Relaxed structures from a DFT study of a free-standing 0.78 nm diameter [100] nanowire of ZrN (Fm-3m); 18 atoms per repeat

They can include metastable forms, forms that only their symmetry keeps from distorting, and reference structures, such as a clean host or a free molecule. Many lattices were held, and may come from another functional.

A wire (9 N and 9 Zr atoms), relaxed in PBEsol:
18
Lattice="4.5823 0 0 0 17.5 0 0 -8.75 15.1554" pbc="T F F"
N 2.291 4.375 4.381
Zr 0 4.375 4.6
N 0 2.718 5.92
N 0 6.032 5.92
Zr 2.291 2.85 6.052
Zr 2.291 5.9 6.052
N 2.291 1.179 7.578
Zr 0 1.397 7.578
Zr 0 4.375 7.578
N 2.291 4.375 7.578
Zr 0 7.353 7.578
N 2.291 7.571 7.578
Zr 2.291 2.85 9.103
Zr 2.291 5.9 9.103
N 0 2.718 9.235
N 0 6.032 9.235
Zr 0 4.375 10.556
N 2.291 4.375 10.774

A wire (9 N and 9 Zr atoms), relaxed in r2SCAN:
18
Lattice="4.5823 0 0 0 17.5 0 0 -8.75 15.1554" pbc="T F F"
N 2.289 4.374 4.357
Zr 4.575 4.374 4.585
N 4.577 2.702 5.906
N 4.577 6.047 5.904
Zr 2.284 2.838 6.043
Zr 2.285 5.91 6.042
N 2.291 1.154 7.579
Zr 4.575 1.382 7.579
N 2.286 4.374 7.579
Zr 4.576 4.375 7.578
Zr 4.575 7.368 7.576
N 2.292 7.596 7.576
Zr 2.285 2.839 9.114
Zr 2.285 5.912 9.113
N 4.578 6.048 9.25
N 4.577 2.703 9.251
Zr 4.575 4.376 10.57
N 2.293 4.376 10.798
